Relaxed surfaces of CuGaTeS (Cc)

Miller indices refer to the conventional cell with roughly a = 8.0 Å, b = 8.0 Å, c = 7.0 Å, beta = 126.0°. A slab's termination, or an adsorbate's site, needn't be the most stable one. Unless it was free, the lattice is the bulk crystal's, which may come from another functional.

A (010) slab (6 Cu, 6 Ga, 6 S and 6 Te atoms), relaxed in r2SCAN+rVV10:
24
Lattice="6.8245 0 0 -2.2572 6.547 0 0 0 24.508" pbc="T T F"
S -1.187 5.548 7.034
Te 3.353 2.488 7.067
Ga 2.843 0.047 7.738
Cu 5.604 3.507 7.885
Cu 0.28 0.047 8.882
S 0.065 2.33 9.264
Ga 2.256 3.166 9.329
Te 2.408 5.772 9.352
Ga 5.657 3.068 11.122
S 3.429 2.409 11.216
Te -1.055 5.686 11.191
Cu 3.568 0.133 11.503
Cu 2.439 3.407 13.005
Te 0.074 2.413 13.317
S 2.3 5.682 13.292
Ga 4.528 6.342 13.386
Te 3.537 2.498 15.156
S -1.064 5.603 15.244
Ga 1.127 6.44 15.179
Cu -0.849 3.32 15.626
Cu 6.733 0.233 16.623
Ga 1.714 3.321 16.77
Te 2.224 5.761 17.441
S -0.058 2.274 17.474

A (010) slab (6 Cu, 6 Ga, 6 S and 6 Te atoms), relaxed in r2SCAN+rVV10:
24
Lattice="6.8245 0 0 -2.2572 6.547 0 0 0 24.6726" pbc="T T F"
Te 2.215 5.694 6.889
S -0.005 2.433 7.48
Cu 6.404 0.289 7.92
Ga 1.96 3.465 8.026
S 3.448 2.281 9.282
Ga 5.597 3.127 9.28
Cu 1.518 6.469 9.261
Te -0.996 5.713 9.389
Cu 2.392 3.362 11.002
S 2.377 5.658 11.244
Te 0.032 2.446 11.474
Ga 4.579 6.371 11.561
Ga 1.167 6.371 13.111
Te 3.445 2.446 13.199
S -1.035 5.658 13.429
Cu -1.02 3.362 13.671
Te 2.416 5.713 15.284
S 0.036 2.281 15.39
Ga 2.185 3.127 15.393
Cu -1.894 6.469 15.412
Ga 5.372 3.465 16.647
Cu 2.992 0.289 16.753
S 3.408 2.433 17.193
Te -1.197 5.694 17.784

A (110) slab (6 Cu, 6 Ga, 6 S and 6 Te atoms), relaxed in r2SCAN+rVV10 with the first 8 atoms held:
24
Lattice="5.6455 0 0 -2.7624 6.2965 0 0 0 28.4839" pbc="T T F"
Cu 0.774 0.76 12.148
S 2.238 5.299 12.497
Cu 3.323 3.401 13.132
S 2.209 1.505 13.752
Ga 0.837 5.988 14.217
Te -0.665 4.007 15.015
Ga 0.995 2.107 15.639
Te 5.024 0.178 16.335
S 4.772 1.613 7.296
Cu 0.699 2.924 7.894
Cu -2.637 6.231 8.36
S 2.259 4.121 8.766
Ga 3.687 2.26 9.159
Te 2.095 0.301 9.944
Ga 0.965 4.694 10.64
Te -0.631 2.759 11.349
Cu 3.645 4.459 17.181
S 2.218 2.696 17.534
Cu 3.397 0.874 18.198
S -0.426 5.173 18.654
Ga 0.82 3.272 19.323
Ga -2.194 5.546 19.972
Te 4.889 1.413 20.23
Te 2.305 3.795 21.37

A (20-1) slab (6 Cu, 6 Ga, 6 S and 6 Te atoms), relaxed in r2SCAN+rVV10 with the first 8 atoms held:
24
Lattice="6.8758 0 0 -2.2389 6.5011 0 0 0 24.5879" pbc="T T F"
Ga 0.669 5.816 11.121
S 5.127 0.021 11.246
Te 0.542 3.227 11.309
Cu 5.022 2.284 11.472
Ga 3.927 5.617 13.116
S 3.983 3.29 13.241
Te 1.697 0.08 13.304
Cu 1.809 2.653 13.467
Te 2.94 6.253 6.877
S 0.624 3.157 7.339
Ga 5.579 2.03 7.775
Cu 0.798 5.361 7.886
Ga 1.733 2.32 9.148
Cu 4.007 6.027 9.24
S 1.677 0.004 9.255
Te 4.075 3.371 9.355
Ga 5.19 2.625 15.135
Te 4.998 0.023 15.243
S 0.525 3.407 15.241
Cu 0.312 5.692 15.604
Ga 1.884 2.174 16.594
Cu 4.567 5.674 16.713
Te 4.083 3.299 17.407
S 1.7 0.17 17.465

A (11-1) slab (6 Cu, 6 Ga, 6 S and 6 Te atoms), relaxed in r2SCAN+rVV10 with the first 10 atoms held:
24
Lattice="5.6455 0 0 -2.7606 6.2413 0 0 0 28.8817" pbc="T T F"
Te -0.623 4.696 11.626
Cu 0.438 0.293 12.193
Te 2.095 2.167 12.825
Cu 0.774 4.173 13.732
S 2.209 5.905 14.086
Ga 3.756 1.539 14.724
S -0.645 3.409 15.352
Ga -2.047 5.201 15.821
Te 2.139 0.953 16.689
Cu 0.439 2.791 17.256
Te -0.309 6.036 7.384
Cu 3.608 4.51 8.096
Cu 1.045 1.268 8.902
S 2.114 3.335 9.089
Ga 0.877 5.32 9.564
S 4.98 0.884 10.278
Ga 3.61 2.698 10.773
Te 2.102 4.666 17.905
Cu 3.466 0.398 18.846
S -0.724 2.15 19.118
Ga 3.726 4.067 19.869
Ga 1.11 1.634 20.369
S -0.643 5.882 20.515
Te 2.203 3.371 21.838

A (22-3) slab (12 Cu, 12 Ga, 12 S and 12 Te atoms), relaxed in r2SCAN+rVV10 with the first 16 atoms held:
48
Lattice="5.6455 0 0 0.1261 15.8129 0 0 0 24.5999" pbc="T T F"
Ga 0.716 4.356 11.127
Ga 0.873 0.536 11.26
S 2.117 2.508 11.256
Te 2.141 6.522 11.311
Cu 0.441 8.445 11.259
Te 2.099 10.423 11.259
S 2.212 14.368 11.256
Cu 0.778 12.614 11.475
Ga 3.603 14.256 13.125
Te 4.902 0.609 13.309
Cu 3.202 2.533 13.258
Te 4.859 4.51 13.257
S 4.973 8.455 13.254
Ga 3.759 10.436 13.258
S 5.004 12.408 13.254
Cu 3.538 6.701 13.473
Te 2.335 2.548 6.906
Te 2.27 6.498 6.986
S 2.305 14.275 7.121
S 2.24 10.398 7.301
Ga 1.211 0.46 7.66
Cu 1.036 4.461 7.891
Cu 1.111 8.553 7.909
Ga 1.365 12.388 7.876
Ga 3.642 6.422 9.129
Ga 3.604 10.147 9.15
Cu 3.289 14.37 9.198
Te 4.84 0.564 9.256
Cu 3.349 2.769 9.292
S 4.944 4.453 9.289
S 5.001 8.361 9.27
Te 4.947 12.412 9.358
S 2.036 2.509 15.226
S 2.066 6.504 15.18
Te 2.067 14.391 15.246
Ga 0.853 4.568 15.284
Ga 0.622 8.37 15.267
Te 2.135 10.527 15.311
Cu 0.281 12.398 15.35
Cu 0.581 0.778 15.527
Ga 3.909 2.361 16.5
Cu 3.745 6.55 16.581
Ga 4.162 14.28 16.715
Cu 4.157 10.691 16.827
S 4.858 0.51 17.353
Te 4.976 4.49 17.43
Te 5.077 8.444 17.523
S 5.167 12.526 17.49
